Relaxed structures from a DFT study of a free-standing (-111) film of 5 cation layers cut from monoclinic (P21/c) Hf0.5Zr0.5O2; Hf and Zr in alternate planes, with 1 H2O taken up on each face per 44 Å² cell

They can include metastable forms, forms that only their symmetry keeps from distorting, and reference structures, such as a clean host or a free molecule. Many lattices were held, and may come from another functional. Learned potentials proposed many of the starting structures, and made any amorphous part.

A film (4 H, 10 Hf, 42 O and 10 Zr atoms), relaxed in r2SCAN+rVV10:
66
Lattice="6.7262 0 0 3.2387 6.5365 0 0 0 31.2" pbc="T T F"
H 5.853 5.593 7.02
H 8.262 3.64 7.155
O 5.058 5.983 7.402
O 8.36 4.431 7.695
O 5.529 3.506 8.321
O 6.675 0.171 8.643
O 3.286 2.362 8.564
Zr 3.655 4.584 8.636
Zr 1.991 0.822 9.111
Hf 5.261 1.574 9.065
O 7.198 6.499 9.174
Hf 7.027 4.473 9.421
O 7.324 2.342 9.754
O 5.072 5.361 10.033
O 2.319 4.562 10.241
O 5.095 1.918 10.988
O 2.341 1.13 11.325
O 6.857 4.274 11.548
Zr 7.101 2.058 11.869
O 0.167 0.026 12.032
Hf 5.348 5.665 12.14
Zr 8.846 4.991 12.26
O 4.048 4.089 12.425
Hf 3.814 2.066 12.589
O 7.316 6.418 12.879
O 1.868 2.972 13.085
O 5.765 2.198 13.442
O 5.139 6.032 14.138
O 9.079 5.249 14.518
O 3.596 1.854 14.712
Zr 7.094 6.173 15.029
O 6.904 4.141 15.195
Hf 2.109 3.258 15.308
Zr 5.593 2.578 15.448
O 7.537 1.677 15.529
Hf 3.848 6.194 15.718
O 4.086 3.997 16.059
O 5.363 0.574 16.244
O 5.779 6.343 16.599
O 1.914 3.556 17.31
O 5.851 2.819 17.676
O 3.614 5.967 17.854
Zr 3.87 3.751 18.197
Hf 5.617 0.819 18.442
O 3.683 1.735 18.441
Zr 2.359 0.145 18.62
O 7.538 5.787 18.63
Hf 7.323 3.77 18.89
O 0.86 1.563 19.239
O 5.381 4.676 19.4
O 2.524 4.062 19.762
O 5.451 1.057 20.462
O 2.578 0.341 20.817
O 7.114 3.481 21.001
Zr 0.675 1.292 21.416
O 4.299 3.319 21.636
Zr 2.367 4.24 21.739
Hf 5.677 4.87 21.695
Hf 4.119 1.291 21.934
O 3.759 5.819 21.907
O 7.591 5.725 22.314
O 2.201 2.25 22.493
O 5.918 1.573 23.01
H 5.939 2.49 23.398
O 5.752 4.21 23.62
H 6.42 4.614 24.18

A film (4 H, 10 Hf, 42 O and 10 Zr atoms), relaxed in r2SCAN+rVV10:
66
Lattice="6.7262 0 0 3.2387 6.5365 0 0 0 31.2" pbc="T T F"
H 5.756 5.525 7.001
H 8.256 5.284 7.226
O 4.997 5.964 7.399
O 8.412 4.464 7.708
O 5.541 3.522 8.345
O 6.672 0.197 8.667
O 3.29 2.405 8.654
Zr 3.665 4.58 8.671
Zr 1.986 0.839 9.107
Hf 5.265 1.603 9.09
O 7.192 6.514 9.083
Hf 7.045 4.484 9.435
O 7.332 2.363 9.778
O 5.099 5.392 10.045
O 2.319 4.584 10.274
O 5.106 1.906 11.015
O 2.353 1.143 11.337
O 6.864 4.291 11.565
Zr 7.113 2.069 11.888
O 0.179 0.039 12.061
Hf 5.358 5.681 12.159
Zr 8.853 5.005 12.287
O 4.059 4.101 12.434
Hf 3.821 2.08 12.61
O 7.324 6.432 12.902
O 1.877 2.986 13.106
O 5.774 2.218 13.462
O 5.148 6.045 14.158
O 9.088 5.263 14.54
O 3.605 1.869 14.732
Zr 7.102 6.188 15.049
O 6.914 4.157 15.218
Hf 2.118 3.273 15.33
O 7.546 1.693 15.548
Zr 5.602 2.593 15.468
Hf 3.857 6.21 15.738
O 4.095 4.013 16.08
O 5.372 0.59 16.264
O 5.787 6.361 16.619
O 1.923 3.572 17.331
O 5.86 2.836 17.697
O 3.623 5.984 17.874
Zr 3.88 3.769 18.216
Hf 5.627 0.837 18.462
O 3.693 1.752 18.46
Zr 2.368 0.164 18.64
O 7.547 5.804 18.65
Hf 7.332 3.787 18.91
O 0.869 1.58 19.259
O 5.39 4.695 19.42
O 2.533 4.08 19.781
O 5.46 1.076 20.481
O 2.587 0.359 20.837
O 7.123 3.499 21.021
Zr 0.685 1.311 21.436
O 4.308 3.337 21.655
Hf 5.686 4.889 21.714
Zr 2.375 4.257 21.759
O 3.768 5.837 21.926
Hf 4.128 1.309 21.953
O 7.599 5.743 22.333
O 2.211 2.268 22.513
O 5.927 1.592 23.029
H 5.947 2.509 23.417
O 5.76 4.228 23.639
H 6.428 4.633 24.199

A film (4 H, 10 Hf, 42 O and 10 Zr atoms), relaxed in r2SCAN+rVV10:
66
Lattice="6.7262 0 0 3.2387 6.5365 0 0 0 31.6" pbc="T T F"
H 1.238 1.223 6.988
O 1.93 1.617 7.526
H 1.705 3.345 7.778
O 8.453 4.252 8.182
O 5.527 3.57 8.706
O 0.083 0.134 8.874
Zr 3.587 4.54 9.221
O 3.974 0.008 9.292
Zr 2.035 0.963 9.466
Hf 5.343 1.596 9.465
O 3.421 2.505 9.504
Hf 7.031 4.542 9.778
O 7.308 2.368 10.185
O 5.138 5.492 10.362
O 8.973 4.755 10.702
O 5.165 1.748 11.424
O 2.352 1.155 11.801
O 6.84 4.298 11.937
Zr 7.119 2.068 12.299
O 0.198 0.04 12.546
Hf 5.359 5.693 12.552
O 4.049 4.087 12.695
Zr 8.83 5.019 12.732
Hf 3.841 2.088 12.992
O 7.324 6.423 13.332
O 1.882 3.02 13.522
O 5.774 2.285 13.858
O 5.161 5.945 14.572
O 9.096 5.242 14.96
O 3.612 1.855 15.116
Zr 7.101 6.167 15.466
Hf 2.126 3.247 15.741
O 6.933 4.142 15.691
O 7.548 1.662 15.902
Zr 5.608 2.575 15.874
Hf 3.866 6.188 16.146
O 4.101 3.983 16.498
O 5.379 0.577 16.671
O 5.785 6.385 17.025
O 1.938 3.5 17.752
O 5.868 2.798 18.111
O 3.629 5.95 18.276
Zr 3.886 3.73 18.63
Hf 5.634 0.801 18.875
O 3.707 1.718 18.905
O 7.551 5.764 19.032
Zr 2.375 0.129 19.054
Hf 7.341 3.75 19.32
O 0.876 1.54 19.674
O 5.398 4.663 19.83
O 2.538 4.063 20.191
O 5.472 1.017 20.896
O 2.595 0.316 21.251
O 7.13 3.458 21.428
Zr 0.693 1.269 21.847
O 4.316 3.294 22.055
Hf 5.693 4.847 22.126
Zr 2.383 4.221 22.168
O 3.779 5.795 22.348
Hf 4.137 1.268 22.363
O 7.605 5.7 22.746
O 2.219 2.23 22.92
O 5.933 1.552 23.439
H 5.953 2.469 23.828
O 5.767 4.18 24.049
H 6.432 4.584 24.612
